Relaxed structures: P63/mmc Zn(0001) on R-3m KErS2(0001)

14 cells of Zn(0001) on 6 of KErS2(0001), with [5-4-10] along [1-100]; the film is strained by −0.9% and −0.9% in the plane and +2.2% along its normal. The learned potential PET-MAD placed the film on the substrate, for up to three pairs of terminations. DFT then relaxed up to 6 Å on each side of the interface, with the rest of the substrate held and the rest of the film rigid, and the same atoms of each slab alone.

The interface (Er18K18S36Zn70), relaxed in r2SCAN+rVV10:
142
Lattice="-5.9693 -3.4464 0 5.9693 -10.3391 0 0 0 48" pbc="T T F"
K 1.967 -10.354 6.995
K -0.023 -6.907 6.995
K -2.013 -3.461 6.995
S 0.001 -11.486 8.886
S -1.989 -8.04 8.886
S 1.986 -8.043 8.854
S -3.979 -4.593 8.886
S -0.004 -4.596 8.854
S -1.993 -1.15 8.854
Er -0.019 -9.201 10.389
Er 3.993 -9.185 10.35
Er -2.009 -5.755 10.389
Er 2.003 -5.739 10.35
Er -3.999 -2.308 10.389
Er 0.013 -2.292 10.35
S 2.003 -10.33 11.877
S 0.013 -6.884 11.877
S 3.966 -6.9 11.878
S 1.976 -3.453 11.878
S -1.977 -3.437 11.877
S -0.014 -0.007 11.878
K 0 -11.488 14.015
K -1.99 -8.042 14.015
K 1.99 -8.042 14.015
K -3.979 -4.595 14.015
K 0 -4.595 14.015
K -1.99 -1.149 14.015
S 0 -9.19 16.18
S 3.979 -9.19 16.18
S -1.99 -5.744 16.18
S 1.99 -5.744 16.18
S -3.979 -2.298 16.18
S 0 -2.298 16.18
Er 1.99 -10.339 17.648
Er 0 -6.893 17.648
Er 3.98 -6.893 17.648
Er -1.99 -3.446 17.648
Er 1.99 -3.446 17.648
Er 0 0 17.648
S 0 -11.488 19.116
S -1.99 -8.042 19.116
S 1.99 -8.042 19.116
S -3.979 -4.595 19.116
S 0 -4.595 19.116
S -1.99 -1.149 19.116
K 0 -9.19 21.281
K 3.979 -9.19 21.281
K -1.99 -5.744 21.281
K 1.99 -5.744 21.281
K -3.979 -2.298 21.281
K 0 -2.298 21.281
S -1.98 -10.333 23.439
S 1.978 -10.345 23.436
S -3.97 -6.887 23.439
S -0.011 -6.899 23.437
S -2.001 -3.453 23.436
S -5.96 -3.44 23.438
Er -0.017 -11.498 24.939
Er -2.007 -8.052 24.941
Er 2.005 -8.033 24.909
Er -3.997 -4.605 24.939
Er 0.015 -4.586 24.909
Er -1.975 -1.14 24.907
S 0.004 -9.188 26.377
S 3.977 -9.192 26.363
S -1.986 -5.741 26.376
S 1.987 -5.745 26.365
S -3.975 -2.295 26.374
S -0.003 -2.299 26.364
K 1.999 -10.335 28.307
K 0.005 -6.888 28.31
K -1.985 -3.442 28.308
Zn -0.7 -11.806 31.442
Zn 3.567 -6.39 31.437
Zn 1.857 -4.422 31.443
Zn 4.421 -10.822 31.488
Zn 0.149 -9.344 31.517
Zn 2.717 -8.849 31.547
Zn -3.26 -5.407 31.484
Zn -4.966 -3.438 31.451
Zn 0.158 -2.452 31.475
Zn 1.854 -11.319 31.606
Zn -1.562 -7.376 31.553
Zn 1.016 -6.883 31.607
Zn -0.698 -4.914 31.551
Zn -2.409 -2.941 31.628
Zn 5.573 -9.84 33.95
Zn 0.447 -10.825 33.964
Zn 3.019 -10.33 33.963
Zn -1.254 -8.859 33.958
Zn 1.31 -8.365 33.971
Zn 3.871 -7.868 33.951
Zn -2.962 -6.886 33.952
Zn -0.399 -6.392 33.968
Zn 2.167 -5.897 33.959
Zn -4.662 -4.918 33.951
Zn -2.105 -4.428 33.968
Zn 0.461 -3.93 33.958
Zn -3.816 -2.458 33.973
Zn -1.242 -1.958 33.964
Zn -0.682 -11.803 36.285
Zn 1.876 -11.31 36.285
Zn 4.435 -10.818 36.285
Zn 0.171 -9.341 36.285
Zn 2.729 -8.849 36.285
Zn -1.534 -7.372 36.285
Zn 1.024 -6.879 36.285
Zn 3.582 -6.387 36.285
Zn -3.24 -5.402 36.285
Zn -0.682 -4.91 36.285
Zn 1.877 -4.418 36.285
Zn -4.946 -3.433 36.285
Zn -2.387 -2.941 36.285
Zn 0.171 -2.448 36.285
Zn 0.45 -10.819 38.62
Zn 3.008 -10.327 38.62
Zn 5.567 -9.835 38.62
Zn -1.255 -8.85 38.62
Zn 1.303 -8.358 38.62
Zn 3.861 -7.865 38.62
Zn -2.961 -6.881 38.62
Zn -0.403 -6.388 38.62
Zn 2.156 -5.896 38.62
Zn -4.666 -4.911 38.62
Zn -2.108 -4.419 38.62
Zn 0.45 -3.927 38.62
Zn -3.814 -2.45 38.62
Zn -1.255 -1.957 38.62
Zn -0.689 -11.806 41.036
Zn 1.869 -11.314 41.036
Zn 4.427 -10.822 41.036
Zn 0.164 -9.345 41.036
Zn 2.722 -8.852 41.036
Zn -1.542 -7.375 41.036
Zn 1.016 -6.883 41.036
Zn 3.574 -6.391 41.036
Zn -3.248 -5.406 41.036
Zn -0.689 -4.913 41.036
Zn 1.869 -4.421 41.036
Zn -4.953 -3.436 41.036
Zn -2.395 -2.944 41.036
Zn 0.163 -2.452 41.036

The strained slab of P63/mmc Zn(0001) alone (Zn70), relaxed in r2SCAN+rVV10:
70
Lattice="-5.9693 -3.4464 0 5.9693 -10.3391 0 0 0 23.04" pbc="T T F"
Zn -0.696 -11.808 6.741
Zn 1.862 -11.316 6.742
Zn 4.42 -10.823 6.742
Zn 0.157 -9.346 6.741
Zn 2.715 -8.854 6.741
Zn -1.549 -7.377 6.742
Zn 1.009 -6.885 6.742
Zn 3.568 -6.392 6.741
Zn -3.254 -5.407 6.742
Zn -0.696 -4.915 6.742
Zn 1.862 -4.423 6.742
Zn -4.96 -3.438 6.741
Zn -2.402 -2.946 6.742
Zn 0.157 -2.454 6.742
Zn 0.453 -10.829 9.187
Zn 3.011 -10.336 9.188
Zn 5.569 -9.844 9.188
Zn -1.253 -8.859 9.188
Zn 1.305 -8.367 9.188
Zn 3.863 -7.875 9.188
Zn -2.958 -6.89 9.189
Zn -0.4 -6.397 9.188
Zn 2.158 -5.905 9.188
Zn -4.664 -4.92 9.187
Zn -2.106 -4.428 9.188
Zn 0.452 -3.936 9.188
Zn -3.811 -2.459 9.189
Zn -1.253 -1.966 9.187
Zn -0.688 -11.806 11.509
Zn 1.871 -11.314 11.509
Zn 4.429 -10.822 11.509
Zn 0.165 -9.345 11.509
Zn 2.724 -8.852 11.509
Zn -1.54 -7.375 11.509
Zn 1.018 -6.883 11.509
Zn 3.576 -6.391 11.509
Zn -3.246 -5.406 11.509
Zn -0.688 -4.914 11.509
Zn 1.871 -4.421 11.509
Zn -4.951 -3.437 11.509
Zn -2.393 -2.944 11.509
Zn 0.165 -2.452 11.509
Zn 0.444 -10.823 13.843
Zn 3.003 -10.331 13.843
Zn 5.561 -9.838 13.843
Zn -1.261 -8.854 13.843
Zn 1.297 -8.361 13.843
Zn 3.855 -7.869 13.843
Zn -2.967 -6.884 13.843
Zn -0.408 -6.392 13.843
Zn 2.15 -5.9 13.843
Zn -4.672 -4.915 13.843
Zn -2.114 -4.423 13.843
Zn 0.444 -3.93 13.843
Zn -3.819 -2.453 13.843
Zn -1.261 -1.961 13.843
Zn -0.695 -11.81 16.26
Zn 1.863 -11.318 16.26
Zn 4.421 -10.825 16.26
Zn 0.158 -9.348 16.26
Zn 2.716 -8.856 16.26
Zn -1.548 -7.379 16.26
Zn 1.01 -6.886 16.26
Zn 3.569 -6.394 16.26
Zn -3.253 -5.41 16.26
Zn -0.695 -4.917 16.26
Zn 1.863 -4.425 16.26
Zn -4.959 -3.44 16.26
Zn -2.401 -2.948 16.26
Zn 0.158 -2.456 16.26
